Relaxed structures from a DFT study of Hf(MeCp)2Me(OMe) adsorbed on TiN(111), with a full layer of NH in the places of the next N

They can include metastable forms and reference structures, such as a clean host or a free molecule. Learned potentials proposed many of the starting structures, and made any amorphous part.

A slab (C14H39HfN76O20Ti76), relaxed in r2SCAN+rVV10 with the first 76 atoms held:
226
Lattice="13.0203 0 0 -6.5102 11.2759 0 0 0 34" pbc="T T F"
O 1.713 0.198 5
O 6.853 0.791 5
O 11.992 1.385 5
O 4.112 1.978 5
O 9.251 2.572 5
O 1.371 3.165 5
O 6.51 3.759 5
O -1.371 4.352 5
O 3.769 4.946 5
O 8.909 5.539 5
O 1.028 6.133 5
O 6.168 6.726 5
O -1.713 7.319 5
O 3.426 7.913 5
O -4.454 8.506 5
O 0.685 9.1 5
O 5.825 9.693 5
O -2.056 10.287 5
O 3.084 10.88 5
Ti 3.426 0.396 5.95
Ti 8.566 0.989 5.95
Ti 0.685 1.583 5.95
Ti 5.825 2.176 5.95
Ti 10.964 2.769 5.95
Ti 3.084 3.363 5.95
Ti 8.223 3.957 5.95
Ti 0.343 4.55 5.95
Ti 5.482 5.143 5.95
Ti -2.398 5.737 5.95
Ti 2.741 6.33 5.95
Ti 7.881 6.924 5.95
Ti 0 7.517 5.95
Ti 5.14 8.111 5.95
Ti -2.741 8.704 5.95
Ti 2.398 9.298 5.95
Ti -5.482 9.891 5.95
Ti -0.343 10.485 5.95
Ti 4.797 11.078 5.95
N 0 0 7.17
N 5.14 0.594 7.17
N 10.279 1.187 7.17
N 2.398 1.78 7.17
N 7.538 2.374 7.17
N -0.343 2.967 7.17
N 4.797 3.561 7.17
N 9.937 4.154 7.17
N 2.056 4.748 7.17
N 7.195 5.341 7.17
N -0.685 5.935 7.17
N 4.454 6.528 7.17
N -3.426 7.122 7.17
N 1.713 7.715 7.17
N 6.853 8.309 7.17
N -1.028 8.902 7.17
N 4.112 9.495 7.17
N -3.769 10.089 7.17
N 1.371 10.682 7.17
Ti 1.713 0.198 8.389
Ti 6.853 0.791 8.389
Ti 11.992 1.385 8.389
Ti 4.112 1.978 8.389
Ti 9.251 2.572 8.389
Ti 1.371 3.165 8.389
Ti 6.51 3.759 8.389
Ti -1.371 4.352 8.389
Ti 3.769 4.946 8.389
Ti 8.909 5.539 8.389
Ti 1.028 6.133 8.389
Ti 6.168 6.726 8.389
Ti -1.713 7.319 8.389
Ti 3.426 7.913 8.389
Ti -4.454 8.506 8.389
Ti 0.685 9.1 8.389
Ti 5.825 9.693 8.389
Ti -2.056 10.287 8.389
Ti 3.084 10.88 8.389
N 3.427 0.397 9.611
N 8.566 0.989 9.609
N 0.686 1.583 9.61
N 5.825 2.177 9.61
N 10.964 2.77 9.609
N 3.084 3.363 9.611
N 8.224 3.957 9.609
N 0.344 4.55 9.61
N 5.482 5.143 9.61
N -2.398 5.738 9.61
N 2.741 6.33 9.609
N 7.882 6.924 9.608
N 0 7.518 9.609
N 5.14 8.111 9.608
N -2.74 8.704 9.61
N 2.4 9.298 9.609
N -5.481 9.891 9.61
N -0.342 10.485 9.61
N 4.797 11.078 9.609
Ti 13.019 0 10.827
Ti 5.141 0.595 10.835
Ti 10.283 1.186 10.834
Ti 2.402 1.783 10.836
Ti 7.543 2.375 10.828
Ti -0.341 2.969 10.832
Ti 4.797 3.56 10.836
Ti 9.937 4.157 10.828
Ti 2.057 4.749 10.834
Ti 7.198 5.342 10.829
Ti -0.683 5.935 10.829
Ti 4.456 6.53 10.828
Ti -3.425 7.125 10.835
Ti 1.713 7.717 10.832
Ti 6.855 8.307 10.831
Ti -1.026 8.902 10.831
Ti 4.113 9.494 10.832
Ti -3.765 10.087 10.828
Ti 1.373 10.682 10.827
N 1.714 0.198 12.045
N 6.856 0.793 12.047
N 9.249 2.573 12.048
N 6.512 3.759 12.048
N -1.372 4.356 12.047
N 1.027 6.133 12.05
N 6.169 6.726 12.048
N 3.428 7.914 12.049
N 0.687 9.099 12.049
N 5.824 9.695 12.048
N 11.992 1.382 12.05
N 4.111 1.98 12.059
N 1.372 3.167 12.055
N 3.768 4.945 12.051
N 8.909 5.539 12.051
N -1.713 7.32 12.053
N -4.451 8.507 12.052
N -2.058 10.285 12.051
N 3.085 10.88 12.051
Ti 3.432 0.397 13.288
Ti 8.56 0.989 13.284
Ti 0.674 1.585 13.278
Ti 5.823 2.178 13.284
Ti 10.957 2.77 13.271
Ti 3.083 3.361 13.305
Ti 8.221 3.957 13.284
Ti 0.345 4.551 13.284
Ti 5.483 5.151 13.275
Ti -2.396 5.735 13.284
Ti 2.746 6.336 13.274
Ti 7.883 6.924 13.285
Ti 0.002 7.514 13.284
Ti 5.141 8.114 13.279
Ti -2.74 8.709 13.296
Ti 2.4 9.3 13.281
Ti -5.476 9.888 13.269
Ti -0.337 10.477 13.269
Ti 4.798 11.08 13.293
N 5.146 0.59 14.344
N -0.349 2.969 14.34
N 6.852 8.31 14.348
N 0.005 -0.001 14.35
N 10.277 1.189 14.353
N 2.389 1.774 14.355
N 7.535 2.373 14.358
N 4.801 3.567 14.355
N 9.938 4.152 14.354
N 2.057 4.751 14.36
N 7.194 5.342 14.355
N -0.684 5.932 14.359
N 4.455 6.53 14.353
N -3.426 7.12 14.357
N 1.716 7.715 14.354
N -1.024 8.903 14.356
N 4.114 9.496 14.358
N -3.77 10.094 14.359
N 1.368 10.682 14.355
H 5.252 0.519 15.349
H -0.44 3.012 15.347
H 10.264 1.206 15.368
H 2.273 1.714 15.361
H 7.531 2.375 15.373
H 4.871 3.612 15.366
H 9.943 4.145 15.369
H 2.094 4.837 15.37
H 7.197 5.338 15.37
H -0.688 5.93 15.374
H 4.47 6.534 15.368
H -3.417 7.11 15.371
H 1.717 7.719 15.368
H 6.845 8.301 15.361
H -1.008 8.9 15.371
H 4.11 9.483 15.372
H -3.79 10.158 15.372
H 1.376 10.676 15.37
H -6.415 11.177 15.355
H 4.031 1.835 16.277
H -0.344 1.287 16.7
H 1.111 3.528 16.741
H -4.862 9.091 16.97
H -2.104 10.432 17.047
H 6.693 10.068 17.195
C 4.121 1.933 17.35
H -0.452 10.826 17.537
C -0.087 1.853 17.586
C 0.693 3.036 17.608
C -5.363 9.793 17.648
H 3.485 4.039 17.697
C -1.497 10.825 17.864
O -4.56 10.908 17.876
C 3.843 3.103 18.101
C 4.573 0.925 18.243
H 4.767 11.153 18.455
H 7.447 9.267 18.588
Hf 2.119 1.365 18.741
H -1.583 10.137 18.707
C -0.453 1.522 18.907
C 0.787 3.459 18.959
C 11.722 0.362 19.325
H 1.307 4.334 19.317
C 4.525 1.471 19.544
C 4.078 2.815 19.459
C 0.101 2.518 19.755
H 5.781 10.881 19.87
H 10.911 0.69 19.978
H 3.929 3.485 20.293
H 4.782 0.949 20.453
C 2.026 0.514 20.829
H 0.005 2.547 20.83
H -3.773 10.96 20.908
H 1.036 0.115 21.072
H 2.283 1.229 21.618

A slab (C14H39HfN76O20Ti76), relaxed in r2SCAN+rVV10 with the first 76 atoms held:
226
Lattice="13.0203 0 0 -6.5102 11.2759 0 0 0 34" pbc="T T F"
O 1.713 0.198 5
O 6.853 0.791 5
O 11.992 1.385 5
O 4.112 1.978 5
O 9.251 2.572 5
O 1.371 3.165 5
O 6.51 3.759 5
O -1.371 4.352 5
O 3.769 4.946 5
O 8.909 5.539 5
O 1.028 6.133 5
O 6.168 6.726 5
O -1.713 7.319 5
O 3.426 7.913 5
O -4.454 8.506 5
O 0.685 9.1 5
O 5.825 9.693 5
O -2.056 10.287 5
O 3.084 10.88 5
Ti 3.426 0.396 5.95
Ti 8.566 0.989 5.95
Ti 0.685 1.583 5.95
Ti 5.825 2.176 5.95
Ti 10.964 2.769 5.95
Ti 3.084 3.363 5.95
Ti 8.223 3.957 5.95
Ti 0.343 4.55 5.95
Ti 5.482 5.143 5.95
Ti -2.398 5.737 5.95
Ti 2.741 6.33 5.95
Ti 7.881 6.924 5.95
Ti 0 7.517 5.95
Ti 5.14 8.111 5.95
Ti -2.741 8.704 5.95
Ti 2.398 9.298 5.95
Ti -5.482 9.891 5.95
Ti -0.343 10.485 5.95
Ti 4.797 11.078 5.95
N 0 0 7.17
N 5.14 0.594 7.17
N 10.279 1.187 7.17
N 2.398 1.78 7.17
N 7.538 2.374 7.17
N -0.343 2.967 7.17
N 4.797 3.561 7.17
N 9.937 4.154 7.17
N 2.056 4.748 7.17
N 7.195 5.341 7.17
N -0.685 5.935 7.17
N 4.454 6.528 7.17
N -3.426 7.122 7.17
N 1.713 7.715 7.17
N 6.853 8.309 7.17
N -1.028 8.902 7.17
N 4.112 9.495 7.17
N -3.769 10.089 7.17
N 1.371 10.682 7.17
Ti 1.713 0.198 8.389
Ti 6.853 0.791 8.389
Ti 11.992 1.385 8.389
Ti 4.112 1.978 8.389
Ti 9.251 2.572 8.389
Ti 1.371 3.165 8.389
Ti 6.51 3.759 8.389
Ti -1.371 4.352 8.389
Ti 3.769 4.946 8.389
Ti 8.909 5.539 8.389
Ti 1.028 6.133 8.389
Ti 6.168 6.726 8.389
Ti -1.713 7.319 8.389
Ti 3.426 7.913 8.389
Ti -4.454 8.506 8.389
Ti 0.685 9.1 8.389
Ti 5.825 9.693 8.389
Ti -2.056 10.287 8.389
Ti 3.084 10.88 8.389
N 3.427 0.395 9.61
N 8.566 0.99 9.608
N 0.687 1.582 9.609
N 5.826 2.176 9.609
N 10.965 2.77 9.608
N 3.085 3.362 9.609
N 8.223 3.957 9.609
N 0.344 4.551 9.609
N 5.483 5.143 9.61
N -2.398 5.738 9.61
N 2.742 6.331 9.61
N 7.882 6.924 9.61
N 0.001 7.518 9.611
N 5.141 8.111 9.609
N -2.74 8.704 9.611
N 2.399 9.298 9.61
N -5.481 9.891 9.611
N -0.342 10.484 9.61
N 4.799 11.078 9.609
Ti 0.003 0 10.833
Ti 5.141 0.594 10.83
Ti 10.281 1.186 10.829
Ti 2.399 1.782 10.835
Ti 7.54 2.374 10.834
Ti -0.339 2.965 10.826
Ti 4.8 3.561 10.829
Ti 9.936 4.155 10.824
Ti 2.06 4.748 10.832
Ti 7.197 5.34 10.832
Ti -0.683 5.939 10.833
Ti 4.46 6.53 10.831
Ti -3.424 7.122 10.836
Ti 1.715 7.715 10.833
Ti 6.856 8.31 10.831
Ti -1.026 8.902 10.838
Ti 4.114 9.495 10.831
Ti -3.766 10.088 10.832
Ti 1.373 10.685 10.827
N 6.854 0.791 12.05
N 11.996 1.384 12.049
N 4.115 1.978 12.05
N 9.251 2.574 12.047
N -1.371 4.352 12.039
N 3.773 4.946 12.048
N 6.168 6.726 12.05
N 3.428 7.914 12.049
N 3.084 10.881 12.048
N 1.713 0.198 12.053
N 1.372 3.162 12.05
N 6.512 3.759 12.053
N 8.91 5.536 12.051
N 1.029 6.136 12.051
N -1.71 7.319 12.06
N -4.454 8.508 12.052
N 0.686 9.097 12.052
N 5.826 9.694 12.051
N -2.056 10.286 12.052
Ti 3.431 0.391 13.28
Ti 8.567 0.99 13.281
Ti 0.686 1.587 13.298
Ti 5.828 2.178 13.284
Ti 10.962 2.769 13.265
Ti 3.089 3.359 13.28
Ti 8.23 3.959 13.292
Ti 0.355 4.547 13.266
Ti 5.482 5.142 13.284
Ti -2.397 5.736 13.284
Ti 2.744 6.334 13.278
Ti 7.874 6.925 13.275
Ti -0.001 7.506 13.308
Ti 5.138 8.114 13.283
Ti -2.74 8.701 13.293
Ti 2.398 9.301 13.277
Ti -5.481 9.892 13.285
Ti -0.339 10.488 13.276
Ti 4.797 11.082 13.284
N 10.278 1.187 14.342
N -0.344 2.975 14.341
N 2.061 4.746 14.342
N -0.001 0.002 14.359
N 5.142 0.592 14.354
N 2.403 1.779 14.357
N 7.541 2.373 14.357
N 4.797 3.56 14.358
N 9.946 4.153 14.358
N 7.196 5.343 14.357
N -0.681 5.919 14.354
N 4.453 6.528 14.356
N -3.433 7.118 14.35
N 1.717 7.716 14.357
N 6.853 8.308 14.355
N -1.025 8.905 14.359
N 4.111 9.497 14.354
N -3.768 10.088 14.36
N 1.371 10.682 14.354
H -0.448 3.045 15.345
H 5.148 0.597 15.369
H 10.283 1.212 15.357
H 2.445 1.754 15.37
H 7.556 2.368 15.371
H 4.798 3.554 15.373
H 10.006 4.142 15.372
H 2.122 4.771 15.352
H 7.197 5.339 15.372
H -0.695 5.745 15.355
H 4.471 6.534 15.371
H -3.499 7.093 15.361
H 1.753 7.751 15.37
H 6.853 8.304 15.37
H -0.991 8.971 15.37
H 4.114 9.511 15.368
H -3.768 10.093 15.374
H 1.385 10.693 15.368
H 6.497 11.274 15.374
H -1.662 7.186 16.382
H 1.128 3.289 16.579
H 11.681 2.087 16.697
H 1.106 6.136 16.786
H 10.067 2.593 17.209
H 2.764 5.978 17.366
C -1.679 6.882 17.433
H 8.995 5.055 17.547
C 11.073 2.345 17.569
O -1.308 5.538 17.553
C 1.126 3.435 17.651
C 1.714 5.961 17.676
H -2.689 7.058 17.826
H -0.985 7.529 17.985
H 10.98 1.428 18.162
C 1.373 4.657 18.315
H 0.657 1.396 18.421
H 1.56 6.792 18.366
H 7.763 4.273 18.532
C 0.88 2.432 18.627
C 8.571 5.005 18.555
Hf -1.071 4.042 18.781
H 8.136 5.981 18.776
C 9.596 4.627 19.578
H 9.354 2.426 19.699
C 1.222 4.416 19.703
C 0.95 3.033 19.896
C 9.871 3.314 20.027
H -2.461 6.56 20.122
C -2.522 5.489 20.25
H 1.355 5.154 20.481
H 0.81 2.541 20.846
C 10.934 3.36 20.957
C -1.696 4.714 21.095
H 11.356 2.516 21.482
H -0.921 5.091 21.745

A slab (C14H39HfN76O20Ti76), relaxed in r2SCAN+rVV10 with the first 76 atoms held:
226
Lattice="13.0203 0 0 -6.5102 11.2759 0 0 0 34" pbc="T T F"
O 1.713 0.198 5
O 6.853 0.791 5
O 11.992 1.385 5
O 4.112 1.978 5
O 9.251 2.572 5
O 1.371 3.165 5
O 6.51 3.759 5
O -1.371 4.352 5
O 3.769 4.946 5
O 8.909 5.539 5
O 1.028 6.133 5
O 6.168 6.726 5
O -1.713 7.319 5
O 3.426 7.913 5
O -4.454 8.506 5
O 0.685 9.1 5
O 5.825 9.693 5
O -2.056 10.287 5
O 3.084 10.88 5
Ti 3.426 0.396 5.95
Ti 8.566 0.989 5.95
Ti 0.685 1.583 5.95
Ti 5.825 2.176 5.95
Ti 10.964 2.769 5.95
Ti 3.084 3.363 5.95
Ti 8.223 3.957 5.95
Ti 0.343 4.55 5.95
Ti 5.482 5.143 5.95
Ti -2.398 5.737 5.95
Ti 2.741 6.33 5.95
Ti 7.881 6.924 5.95
Ti 0 7.517 5.95
Ti 5.14 8.111 5.95
Ti -2.741 8.704 5.95
Ti 2.398 9.298 5.95
Ti -5.482 9.891 5.95
Ti -0.343 10.485 5.95
Ti 4.797 11.078 5.95
N 0 0 7.17
N 5.14 0.594 7.17
N 10.279 1.187 7.17
N 2.398 1.78 7.17
N 7.538 2.374 7.17
N -0.343 2.967 7.17
N 4.797 3.561 7.17
N 9.937 4.154 7.17
N 2.056 4.748 7.17
N 7.195 5.341 7.17
N -0.685 5.935 7.17
N 4.454 6.528 7.17
N -3.426 7.122 7.17
N 1.713 7.715 7.17
N 6.853 8.309 7.17
N -1.028 8.902 7.17
N 4.112 9.495 7.17
N -3.769 10.089 7.17
N 1.371 10.682 7.17
Ti 1.713 0.198 8.389
Ti 6.853 0.791 8.389
Ti 11.992 1.385 8.389
Ti 4.112 1.978 8.389
Ti 9.251 2.572 8.389
Ti 1.371 3.165 8.389
Ti 6.51 3.759 8.389
Ti -1.371 4.352 8.389
Ti 3.769 4.946 8.389
Ti 8.909 5.539 8.389
Ti 1.028 6.133 8.389
Ti 6.168 6.726 8.389
Ti -1.713 7.319 8.389
Ti 3.426 7.913 8.389
Ti -4.454 8.506 8.389
Ti 0.685 9.1 8.389
Ti 5.825 9.693 8.389
Ti -2.056 10.287 8.389
Ti 3.084 10.88 8.389
N 3.427 0.396 9.609
N 8.567 0.989 9.61
N 0.686 1.582 9.61
N 5.826 2.177 9.61
N 10.965 2.769 9.609
N 3.086 3.363 9.608
N 8.224 3.957 9.609
N 0.344 4.55 9.608
N 5.484 5.143 9.61
N -2.397 5.737 9.609
N 2.742 6.331 9.61
N 7.881 6.924 9.609
N 0 7.517 9.609
N 5.14 8.112 9.611
N -2.74 8.704 9.609
N 2.4 9.298 9.611
N -5.482 9.892 9.61
N -0.342 10.485 9.609
N 4.798 11.078 9.611
Ti 0.001 -0.001 10.836
Ti 5.141 0.596 10.829
Ti 10.281 1.188 10.834
Ti 2.401 1.78 10.829
Ti 7.54 2.373 10.828
Ti -0.34 2.968 10.828
Ti 4.798 3.563 10.835
Ti 9.937 4.156 10.83
Ti 2.058 4.745 10.829
Ti 7.197 5.34 10.832
Ti -0.683 5.933 10.831
Ti 4.459 6.526 10.829
Ti -3.423 7.122 10.826
Ti 1.713 7.715 10.828
Ti 6.855 8.31 10.835
Ti -1.023 8.901 10.835
Ti 4.116 9.498 10.837
Ti -3.764 10.09 10.828
Ti 1.373 10.683 10.834
N 1.716 0.197 12.049
N 6.853 0.794 12.048
N 9.251 2.572 12.049
N 1.373 3.165 12.048
N -1.369 4.353 12.048
N 8.912 5.538 12.047
N 1.027 6.133 12.047
N 3.429 7.914 12.046
N -4.45 8.507 12.046
N -2.057 10.287 12.05
N 11.993 1.383 12.052
N 4.113 1.978 12.051
N 6.511 3.759 12.052
N 3.773 4.945 12.051
N 6.166 6.724 12.052
N -1.712 7.319 12.051
N 0.686 9.097 12.053
N 5.824 9.694 12.06
N 3.087 10.881 12.056
Ti 3.426 0.396 13.285
Ti 8.57 0.99 13.282
Ti 0.687 1.589 13.276
Ti 5.829 2.174 13.284
Ti 10.971 2.774 13.274
Ti 3.087 3.362 13.284
Ti 8.227 3.952 13.281
Ti 0.345 4.552 13.279
Ti 5.484 5.148 13.298
Ti -2.396 5.738 13.281
Ti 2.747 6.326 13.265
Ti 7.887 6.915 13.268
Ti 0.002 7.519 13.292
Ti 5.146 8.11 13.291
Ti -2.746 8.704 13.284
Ti 2.389 9.3 13.284
Ti -5.483 9.894 13.284
Ti -0.348 10.484 13.276
Ti 4.797 11.075 13.306
N 2.056 4.748 14.345
N 6.861 8.304 14.341
N 1.366 10.685 14.345
N 0.005 0.005 14.358
N 5.142 0.592 14.355
N 10.281 1.191 14.359
N 2.398 1.781 14.355
N 7.541 2.372 14.358
N -0.341 2.969 14.353
N 4.798 3.559 14.357
N 9.94 4.153 14.353
N 7.201 5.34 14.353
N -0.682 5.934 14.358
N 4.452 6.531 14.36
N -3.428 7.12 14.355
N 1.718 7.712 14.35
N -1.03 8.903 14.354
N 4.105 9.488 14.359
N -3.771 10.087 14.358
H 6.979 8.234 15.344
H 0.071 0.051 15.369
H 5.147 0.587 15.37
H 10.306 1.283 15.368
H 2.402 1.776 15.37
H 7.54 2.369 15.373
H -0.331 2.973 15.367
H 4.807 3.549 15.372
H 9.941 4.156 15.367
H 2.053 4.737 15.359
H 7.225 5.328 15.367
H -0.688 5.922 15.372
H 4.404 6.59 15.373
H -3.417 7.117 15.369
H 1.803 7.602 15.354
H -1.039 8.917 15.369
H 4.015 9.428 15.368
H -3.774 10.089 15.373
H 1.304 10.744 15.354
H 5.821 9.516 16.331
H 1.48 9.012 16.664
H 6.087 6.745 16.833
H 3.041 11.174 16.797
H 3.351 5.341 17.034
H 1.921 6.391 17.098
H 7.752 7.014 17.357
C 5.925 9.5 17.407
C 2.84 6.106 17.632
C 1.748 9.536 17.571
C 2.584 10.678 17.643
C 6.706 7.033 17.684
O 3.678 7.2 17.836
H 11.917 0.315 17.97
C 6.333 8.386 18.191
H 0.085 7.537 18.343
C 5.718 10.603 18.274
H 6.585 6.275 18.46
H 2.547 5.655 18.588
Hf 3.904 8.903 18.75
C 1.34 9.184 18.874
C 2.672 11.056 19.008
C 0.421 8.064 19.237
H 9.738 0.616 19.403
C 6.318 8.801 19.54
C 5.942 10.168 19.594
H -0.464 8.443 19.754
C 1.926 10.127 19.763
H 0.893 7.335 19.899
H 6.55 8.178 20.39
H 5.832 10.758 20.492
C 3.737 7.994 20.808
H 1.811 10.13 20.836
H 4.396 7.121 20.864
H 2.723 7.647 21.032
H 4.03 8.666 21.621

A slab (C14H39HfN76O20Ti76), relaxed in r2SCAN+rVV10 with the first 76 atoms held:
226
Lattice="13.0203 0 0 -6.5102 11.2759 0 0 0 34" pbc="T T F"
O 1.713 0.198 5
O 6.853 0.791 5
O 11.992 1.385 5
O 4.112 1.978 5
O 9.251 2.572 5
O 1.371 3.165 5
O 6.51 3.759 5
O -1.371 4.352 5
O 3.769 4.946 5
O 8.909 5.539 5
O 1.028 6.133 5
O 6.168 6.726 5
O -1.713 7.319 5
O 3.426 7.913 5
O -4.454 8.506 5
O 0.685 9.1 5
O 5.825 9.693 5
O -2.056 10.287 5
O 3.084 10.88 5
Ti 3.426 0.396 5.95
Ti 8.566 0.989 5.95
Ti 0.685 1.583 5.95
Ti 5.825 2.176 5.95
Ti 10.964 2.769 5.95
Ti 3.084 3.363 5.95
Ti 8.223 3.957 5.95
Ti 0.343 4.55 5.95
Ti 5.482 5.143 5.95
Ti -2.398 5.737 5.95
Ti 2.741 6.33 5.95
Ti 7.881 6.924 5.95
Ti 0 7.517 5.95
Ti 5.14 8.111 5.95
Ti -2.741 8.704 5.95
Ti 2.398 9.298 5.95
Ti -5.482 9.891 5.95
Ti -0.343 10.485 5.95
Ti 4.797 11.078 5.95
N 0 0 7.17
N 5.14 0.594 7.17
N 10.279 1.187 7.17
N 2.398 1.78 7.17
N 7.538 2.374 7.17
N -0.343 2.967 7.17
N 4.797 3.561 7.17
N 9.937 4.154 7.17
N 2.056 4.748 7.17
N 7.195 5.341 7.17
N -0.685 5.935 7.17
N 4.454 6.528 7.17
N -3.426 7.122 7.17
N 1.713 7.715 7.17
N 6.853 8.309 7.17
N -1.028 8.902 7.17
N 4.112 9.495 7.17
N -3.769 10.089 7.17
N 1.371 10.682 7.17
Ti 1.713 0.198 8.389
Ti 6.853 0.791 8.389
Ti 11.992 1.385 8.389
Ti 4.112 1.978 8.389
Ti 9.251 2.572 8.389
Ti 1.371 3.165 8.389
Ti 6.51 3.759 8.389
Ti -1.371 4.352 8.389
Ti 3.769 4.946 8.389
Ti 8.909 5.539 8.389
Ti 1.028 6.133 8.389
Ti 6.168 6.726 8.389
Ti -1.713 7.319 8.389
Ti 3.426 7.913 8.389
Ti -4.454 8.506 8.389
Ti 0.685 9.1 8.389
Ti 5.825 9.693 8.389
Ti -2.056 10.287 8.389
Ti 3.084 10.88 8.389
N 3.427 0.396 9.61
N 8.567 0.99 9.608
N 0.687 1.582 9.609
N 5.826 2.177 9.609
N 10.965 2.77 9.609
N 3.085 3.363 9.609
N 8.223 3.957 9.609
N 0.344 4.551 9.609
N 5.483 5.144 9.61
N -2.398 5.738 9.61
N 2.742 6.331 9.61
N 7.882 6.924 9.609
N 0.001 7.519 9.611
N 5.141 8.111 9.609
N -2.74 8.704 9.611
N 2.399 9.298 9.61
N -5.481 9.891 9.61
N -0.342 10.484 9.61
N 4.798 11.078 9.609
Ti 0.003 0 10.833
Ti 5.141 0.595 10.83
Ti 10.281 1.187 10.83
Ti 2.399 1.782 10.834
Ti 7.54 2.374 10.834
Ti -0.339 2.965 10.825
Ti 4.799 3.561 10.83
Ti 9.936 4.155 10.824
Ti 2.06 4.748 10.832
Ti 7.197 5.34 10.832
Ti -0.683 5.939 10.833
Ti 4.459 6.529 10.832
Ti -3.424 7.123 10.835
Ti 1.715 7.715 10.835
Ti 6.855 8.31 10.83
Ti -1.026 8.902 10.837
Ti 4.114 9.495 10.831
Ti -3.766 10.088 10.832
Ti 1.374 10.685 10.827
N 6.854 0.792 12.049
N 11.996 1.385 12.049
N 9.251 2.575 12.048
N 1.372 3.162 12.05
N -1.371 4.352 12.039
N 3.772 4.946 12.05
N 8.909 5.536 12.049
N 6.167 6.727 12.05
N 3.084 10.881 12.048
N 1.713 0.198 12.053
N 4.115 1.978 12.05
N 6.512 3.759 12.053
N 1.029 6.136 12.053
N -1.71 7.32 12.059
N 3.428 7.913 12.05
N -4.454 8.509 12.051
N 0.686 9.097 12.052
N 5.826 9.694 12.051
N -2.057 10.287 12.051
Ti 3.431 0.393 13.281
Ti 8.569 0.99 13.281
Ti 0.686 1.587 13.295
Ti 5.828 2.178 13.284
Ti 10.963 2.77 13.268
Ti 3.089 3.36 13.28
Ti 8.23 3.96 13.293
Ti 0.353 4.549 13.267
Ti 5.482 5.142 13.283
Ti -2.399 5.738 13.278
Ti 2.743 6.332 13.283
Ti 7.873 6.925 13.274
Ti -0.002 7.508 13.309
Ti 5.138 8.113 13.283
Ti -2.74 8.702 13.292
Ti 2.398 9.301 13.278
Ti -5.48 9.891 13.285
Ti -0.338 10.49 13.271
Ti 4.797 11.081 13.284
N 10.279 1.186 14.342
N -0.344 2.975 14.343
N 2.06 4.745 14.346
N -3.434 7.118 14.347
N -0.001 0.002 14.359
N 5.142 0.592 14.354
N 2.402 1.78 14.357
N 7.542 2.374 14.357
N 4.798 3.56 14.358
N 9.946 4.155 14.357
N 7.197 5.344 14.357
N -0.683 5.921 14.353
N 4.454 6.528 14.357
N 1.716 7.717 14.359
N 6.853 8.308 14.355
N -1.025 8.907 14.357
N 4.111 9.497 14.354
N -3.767 10.088 14.36
N 1.371 10.683 14.353
H 13.009 -0.001 15.373
H 5.149 0.597 15.368
H 10.289 1.214 15.357
H 2.436 1.758 15.371
H 7.555 2.367 15.371
H -0.42 3.04 15.351
H 4.798 3.555 15.373
H 10.015 4.155 15.37
H 2.101 4.745 15.358
H 7.193 5.342 15.371
H -0.723 5.752 15.354
H 4.467 6.53 15.372
H -3.5 7.095 15.357
H 1.748 7.747 15.372
H 6.853 8.304 15.37
H -0.982 9.001 15.366
H 4.114 9.511 15.368
H -3.768 10.095 15.374
H 1.385 10.695 15.367
H -1.646 7.287 16.314
H 11.648 2.149 16.73
H 1.069 3.262 16.776
H 1.019 6.122 16.752
H 9.997 2.644 17.116
H 8.925 5.237 17.316
H 2.644 6 17.426
C -1.747 6.989 17.361
O -1.431 5.633 17.505
C 10.98 2.424 17.551
C 1.58 6.014 17.683
H -2.778 7.198 17.681
C 0.995 3.493 17.831
H -1.075 7.613 17.965
H 10.858 1.525 18.166
H 7.633 4.384 18.155
C 8.407 5.144 18.276
H 1.4 6.899 18.296
C 1.197 4.766 18.406
H 7.915 6.097 18.477
H 0.483 1.519 18.736
Hf -1.275 4.164 18.776
C 0.689 2.571 18.869
C 9.343 4.772 19.385
H 9.078 2.574 19.511
C 0.955 4.64 19.797
C 9.573 3.463 19.869
H -2.746 6.706 19.979
C 0.676 3.275 20.085
C -2.823 5.638 20.114
H 1.034 5.441 20.518
C 10.563 3.513 20.877
C -2.07 4.867 21.029
H 0.476 2.861 21.062
H 10.939 2.673 21.44
H -1.343 5.247 21.73
